Relaxed surfaces of EuCuSF (P4/nmm)

Miller indices refer to the conventional cell with roughly a = 3.9 Å, c = 8.6 Å. A slab's termination, or an adsorbate's site, needn't be the most stable one. Unless it was free, the lattice is the bulk crystal's, which may come from another functional.

A (102) slab (8 Cu, 8 Eu, 8 F and 8 S atoms, net moment 56 μB), relaxed in r2SCAN:
32
Lattice="3.8977 0 0 0 11.6074 0 0 0 25.5676" pbc="T T F"
F 0.974 3.767 7.623
S 0.974 7.233 8.221
Cu 0.974 9.52 8.192
Eu 0.974 1.395 8.277
S 2.923 10.719 8.488
Eu 2.923 4.953 8.609
F 2.923 2.52 9.148
Cu 2.923 8.135 9.217
F 0.974 1.222 10.628
Cu 0.974 6.967 10.572
S 0.974 4.652 11.102
Eu 0.974 10.385 11.076
S 2.923 8.088 11.607
Eu 2.923 2.369 11.665
Cu 2.923 5.722 12.014
F 2.923 11.521 12.041
F 0.974 10.213 13.527
Cu 0.974 4.404 13.554
Eu 0.974 7.758 13.903
S 0.974 2.039 13.96
S 2.923 5.475 14.465
Eu 2.923 11.349 14.492
F 2.923 8.905 14.94
Cu 2.923 3.159 14.995
Cu 0.974 1.991 16.351
F 0.974 7.607 16.419
Eu 0.974 5.174 16.958
S 0.974 11.015 17.079
S 2.923 2.894 17.346
Eu 2.923 8.732 17.29
Cu 2.923 0.607 17.376
F 2.923 6.359 17.944

A (112) slab (10 Cu, 10 Eu, 10 F and 10 S atoms, net moment 70 μB), relaxed in r2SCAN:
40
Lattice="5.5121 0 0 0 10.215 0 0 0 25.5384" pbc="T T F"
S 0 9.028 7.814
F 1.461 2.206 8.037
F 4.051 2.206 8.037
Eu 2.756 4.195 7.953
Eu 2.756 0.131 8.352
Cu 1.315 7.265 8.433
Cu 4.197 7.265 8.433
S 0 5.269 8.502
Eu 0 2.571 9.879
S 2.756 7.618 10.168
F 1.41 0.634 10.384
F 4.102 0.634 10.384
Cu 1.293 5.697 10.536
Cu 4.219 5.697 10.536
Eu 0 8.89 10.806
S 2.756 3.826 10.854
Eu 2.756 1.175 12.367
S 0 6.228 12.471
Cu 1.342 4.266 12.769
Cu 4.17 4.266 12.769
F 1.393 9.374 12.769
F 4.119 9.374 12.769
S 0 2.305 13.067
Eu 2.756 7.357 13.172
S 2.756 4.707 14.685
Eu 0 9.857 14.732
Cu 1.293 2.836 15.002
Cu 4.219 2.836 15.002
F 1.41 7.899 15.155
F 4.102 7.899 15.155
S 2.756 0.914 15.37
Eu 0 5.962 15.659
S 0 3.264 17.037
Cu 1.315 1.268 17.105
Cu 4.197 1.268 17.105
Eu 2.756 8.402 17.187
F 1.461 6.327 17.502
F 4.051 6.327 17.502
Eu 2.756 4.338 17.585
S 0 9.72 17.725

A (101) slab (6 Cu, 6 Eu, 6 F and 6 S atoms, net moment 42 μB), relaxed in r2SCAN:
24
Lattice="3.8977 0 0 0 9.4422 0 0 0 25.5785" pbc="T T F"
Eu 0.974 1.947 7.827
F 2.923 3.261 8.095
S 2.923 9.398 8.818
Cu 0.974 8.216 8.861
S 0.974 6.09 9.607
F 0.974 2.632 10.063
Cu 2.923 7.277 10.308
Eu 2.923 4.079 10.553
Eu 0.974 0.498 11.363
F 2.923 1.897 11.849
Cu 0.974 6.583 11.939
S 2.923 7.977 12.585
S 0.974 4.471 12.993
Cu 2.923 5.866 13.639
F 0.974 1.11 13.729
Eu 2.923 2.509 14.215
Eu 0.974 8.37 15.025
Cu 0.974 5.172 15.271
F 2.923 0.375 15.515
S 2.923 6.359 15.971
Cu 2.923 4.233 16.717
S 0.974 3.051 16.761
F 0.974 9.188 17.484
Eu 2.923 1.06 17.752

A (111) slab (8 Cu, 8 Eu, 8 F and 8 S atoms, net moment 56 μB), relaxed in r2SCAN with the first 12 atoms held:
32
Lattice="5.5121 0 0 2.7561 9.031 0 0 0 25.9583" pbc="T T F"
S 2.756 5.584 11.236
F 1.378 2.413 11.667
F 4.134 2.413 11.667
S 5.512 8.273 12.098
Eu 5.512 0.558 12.52
Cu 4.134 6.508 12.979
Cu 6.89 6.508 12.979
Eu 2.756 3.426 13.439
S 5.512 4.743 13.861
F 1.378 1.572 14.291
F 4.134 1.572 14.291
S 2.756 7.432 14.722
S 5.621 6.362 8.235
Eu 2.799 5.261 8.354
Cu 4.293 8.019 8.43
F 1.453 3.411 8.971
F 4.09 3.378 8.967
S 5.475 0.079 9.444
Eu 2.749 1.592 9.828
Cu 6.443 7.595 10.016
Eu 5.514 4.255 10.693
Cu 3.875 7.453 10.697
Cu 7.15 5.563 15.261
Eu 5.511 8.761 15.266
Cu 4.581 5.42 15.942
Eu 5.52 2.392 16.13
S 2.793 3.906 16.515
F 1.303 0.573 16.988
F 4.178 0.607 16.991
Cu 6.732 4.997 17.528
Eu 2.713 7.754 17.605
S 5.403 6.654 17.723

A (100) slab (6 Cu, 6 Eu, 6 F and 6 S atoms, net moment 42 μB), relaxed in r2SCAN:
24
Lattice="3.8977 0 0 0 8.6002 0 0 0 25.2042" pbc="T T F"
F 2.923 4.79 7.484
S 0.974 1.036 7.649
Eu 0.974 6.128 7.843
Cu 2.923 0.101 8.198
Eu 2.923 2.945 9.342
F 0.974 4.354 9.494
Cu 0.974 0.247 9.832
S 2.923 7.082 9.843
F 2.923 4.235 11.522
Cu 2.923 0.054 11.632
S 0.974 1.494 11.679
Eu 0.974 5.753 11.658
Eu 2.923 2.848 13.546
S 2.923 7.106 13.525
Cu 0.974 8.547 13.573
F 0.974 4.366 13.682
S 0.974 1.518 15.361
Cu 2.923 8.353 15.373
F 2.923 4.246 15.711
Eu 0.974 5.655 15.862
Cu 0.974 8.499 17.006
Eu 2.923 2.472 17.361
S 2.923 7.564 17.555
F 0.974 3.81 17.72

A (111) slab (8 Cu, 8 Eu, 8 F and 8 S atoms, net moment 55.5 μB), relaxed in r2SCAN with the first 13 atoms held:
32
Lattice="5.5121 0 0 2.7561 9.031 0 0 0 25.4988" pbc="T T F"
Eu 5.512 4.267 10.814
S 2.756 5.584 11.236
F 1.378 2.413 11.667
F 4.134 2.413 11.667
S 5.512 8.273 12.098
Eu 5.512 0.558 12.52
Cu 4.134 6.508 12.979
Cu 6.89 6.508 12.979
Eu 2.756 3.426 13.439
S 5.512 4.743 13.861
F 1.378 1.572 14.291
F 4.134 1.572 14.291
S 2.756 7.432 14.722
S 5.512 6.363 7.147
Eu 2.756 5.136 8.222
Cu 4.275 7.829 8.179
Cu 6.749 7.829 8.179
F 1.416 3.378 9.037
F 4.096 3.378 9.037
S 2.756 8.941 9.287
Eu 2.756 1.533 9.833
Cu 4.186 7.294 10.538
Cu 6.839 7.294 10.538
Eu 5.512 8.819 15.328
Cu 4.193 5.515 15.757
Cu 6.831 5.515 15.757
Eu 5.512 2.503 16.154
S 2.756 3.837 16.339
F 1.28 0.621 16.991
F 4.232 0.621 16.991
S 5.512 6.645 17.291
Eu 2.756 7.705 17.563

A (111) slab (8 Cu, 8 Eu, 8 F and 8 S atoms, net moment 55.8 μB), relaxed in r2SCAN with the first 13 atoms held:
32
Lattice="5.5121 0 0 2.7561 9.031 0 0 0 25.4988" pbc="T T F"
Eu 5.512 4.267 10.814
S 2.756 5.584 11.236
F 1.378 2.413 11.667
F 4.134 2.413 11.667
S 5.512 8.273 12.098
Eu 5.512 0.558 12.52
Cu 4.134 6.508 12.979
Cu 6.89 6.508 12.979
Eu 2.756 3.426 13.439
S 5.512 4.743 13.861
F 1.378 1.572 14.291
F 4.134 1.572 14.291
S 2.756 7.432 14.722
S 5.512 6.536 7.009
Eu 2.756 5.185 8.23
Cu 4.252 7.875 8.158
Cu 6.772 7.875 8.158
F 1.418 3.411 9.027
F 4.094 3.411 9.027
S 2.756 8.974 9.33
Eu 2.756 1.558 9.82
Cu 4.232 7.245 10.503
Cu 6.792 7.246 10.503
Eu 5.512 8.817 15.318
Cu 4.194 5.517 15.753
Cu 6.83 5.517 15.753
Eu 5.512 2.506 16.15
S 2.756 3.839 16.337
F 1.281 0.62 16.982
F 4.231 0.62 16.982
S 5.512 6.648 17.29
Eu 2.756 7.711 17.556
